Relaxed structures: Zn0.625Cd0.375S0.8125Se0.1875/Zn0.5Cd0.5S on Zn0.5Cd0.5S(001)

Each layer is strained to the substrate's lattice, and an alloy is one quasirandom cell.

Bulk Zn0.625Cd0.375S0.8125Se0.1875, strained in its (001) plane (6 Cd, 13 S, 3 Se and 10 Zn atoms), relaxed in r2SCAN+rVV10:
32
Lattice="7.9436 0 0 0 7.9436 0 0 0 11.1678" pbc="T T T"
Zn 3.906 0.043 0.561
Zn 0.059 0.093 0.625
Cd 3.974 3.944 0.614
Zn 0.007 3.867 0.682
S 2 0.135 1.927
Se 5.937 0.112 1.929
S 6.066 3.826 2.049
S 1.886 3.837 2.053
Cd 1.988 5.996 3.349
Zn 1.957 1.947 3.43
Cd 5.954 5.926 3.416
Zn 5.991 1.987 3.487
S 3.961 1.989 4.684
S 0.013 1.862 4.819
S 3.951 5.95 4.91
Se 0.019 6.056 5.05
Cd 3.972 0.069 6.344
Cd 3.965 3.898 6.346
Zn 0.001 0.11 6.407
Cd 0.003 3.841 6.411
S 1.884 0.046 7.794
S 6.06 0.047 7.794
S 2.008 3.954 7.928
S 5.933 3.956 7.93
Zn 1.958 1.964 9.144
Zn 2.002 6.003 9.083
Zn 5.94 6.012 9.095
Zn 5.985 1.959 9.154
S 3.965 1.88 10.33
S 0.007 1.995 10.447
S 3.962 6.076 10.378
Se 0.008 5.945 10.513

Bulk Zn0.5Cd0.5S, strained in its (001) plane (Zn0.5Cd0.5S), relaxed in r2SCAN+rVV10:
{"group": "C2", "cell": {"a": 11.234, "b": 11.234, "c": 11.202, "beta": 90.0}, "sites": [["Cd", "4c", 0.1247, 0.3689, 0.6304], ["Cd", "4c", 0.1248, 0.881, 0.6324], ["Cd", "4c", 0.1309, 0.6251, 0.881], ["Cd", "4c", 0.1316, 0.625, 0.3688], ["S", "2a", 0, 0.2497, 0], ["S", "2a", 0, 0.7647, 0], ["S", "2b", 0, 0.2332, 0.5], ["S", "2b", 0, 0.7499, 0.5], ["S", "4c", 0.0076, 0.4926, 0.2368], ["S", "4c", 0.0077, 0.0082, 0.2364], ["S", "4c", 0.2342, 0.2509, 0.2488], ["S", "4c", 0.242, 0.0073, 0.4871], ["S", "4c", 0.2423, 0.992, 0.9888], ["S", "4c", 0.2498, 0.2503, 0.7753], ["Zn", "4c", 0.1198, 0.1248, 0.3678], ["Zn", "4c", 0.1206, 0.1251, 0.882], ["Zn", "4c", 0.1247, 0.3701, 0.1187], ["Zn", "4c", 0.125, 0.8799, 0.1178]]}

A superlattice of the two layers (21 Cd, 43 S, 5 Se and 27 Zn atoms), relaxed in r2SCAN:
96
Lattice="7.9436 0 0 0 7.9436 0 0 0 33.5617" pbc="T T T"
Zn 0.08 0.062 0.624
Zn 3.887 0.073 0.603
Zn 0.028 3.89 0.68
Cd 3.961 3.896 0.659
Se 5.951 0.106 1.924
S 1.99 0.153 1.969
S 6.081 3.825 2.047
S 1.875 3.825 2.091
Cd 5.959 5.924 3.422
Cd 1.987 5.997 3.363
Zn 1.952 1.951 3.473
Zn 6.005 1.982 3.486
S 3.977 1.984 4.696
S 0.006 1.857 4.848
S 3.957 5.945 4.918
Se 0.018 6.053 5.064
Cd 3.978 0.06 6.355
Zn 7.942 0.103 6.427
Cd 7.943 3.841 6.426
Cd 3.972 3.896 6.356
S 1.888 0.043 7.805
S 6.059 0.042 7.811
S 2.01 3.948 7.936
S 5.933 3.953 7.947
Zn 2 5.996 9.087
Zn 5.94 6.007 9.111
Zn 1.959 1.961 9.158
Zn 5.986 1.956 9.17
S 3.966 1.877 10.345
S 3.96 6.075 10.387
S 0.008 1.992 10.463
Se 0.009 5.943 10.523
Zn 3.909 0.038 11.741
Zn 0.059 0.087 11.807
Cd 3.982 3.948 11.788
Zn 0.007 3.869 11.863
S 2.003 0.127 13.1
Se 5.937 0.107 13.114
S 1.891 3.845 13.221
S 6.066 3.83 13.233
Cd 1.993 5.995 14.532
Zn 1.965 1.952 14.586
Cd 5.949 5.926 14.609
Zn 5.985 1.989 14.668
S 3.948 1.991 15.853
S 0.034 1.867 15.958
S 3.947 5.945 16.109
Se 0.025 6.061 16.238
Cd 3.94 0.078 17.52
Cd 3.925 3.886 17.532
Zn 0.025 0.144 17.561
Cd 0.038 3.822 17.564
S 6.067 0.16 18.895
S 1.871 0.05 18.996
S 5.943 3.845 19.037
S 1.991 3.957 19.153
Zn 1.943 6.013 20.312
Cd 6.003 6.014 20.324
Zn 1.958 1.958 20.366
Zn 5.988 1.957 20.366
S 3.971 1.867 21.569
S 0.004 1.985 21.678
S 3.846 6.085 21.65
S 0.129 5.963 21.779
Zn 0.035 0.034 22.993
Zn 3.932 0.033 22.993
Zn 0.036 3.94 22.996
Cd 3.922 3.946 23.004
S 5.956 0.003 24.189
S 1.982 0.125 24.322
S 6.077 3.976 24.322
S 1.851 3.856 24.458
Zn 1.948 1.945 25.791
Cd 6.005 1.941 25.811
Cd 1.942 6.007 25.786
Cd 6.009 6.01 25.8
S 3.85 1.976 27.133
S 0.132 1.849 27.272
S 3.973 5.958 27.268
S 0.005 6.079 27.409
Zn 0.04 0.032 28.75
Cd 0.039 3.924 28.721
Cd 3.921 3.924 28.737
Cd 3.915 0.037 28.761
S 6.074 0.119 30.083
S 5.956 3.862 30.216
S 1.852 7.928 30.233
S 1.976 3.986 30.341
Zn 6.001 1.948 31.519
Zn 1.946 1.96 31.515
Zn 1.931 5.983 31.582
Cd 6.01 6.005 31.557
S 3.967 1.872 32.702
S 0.009 1.99 32.845
S 3.856 6.063 32.901
S 0.112 5.939 33.046
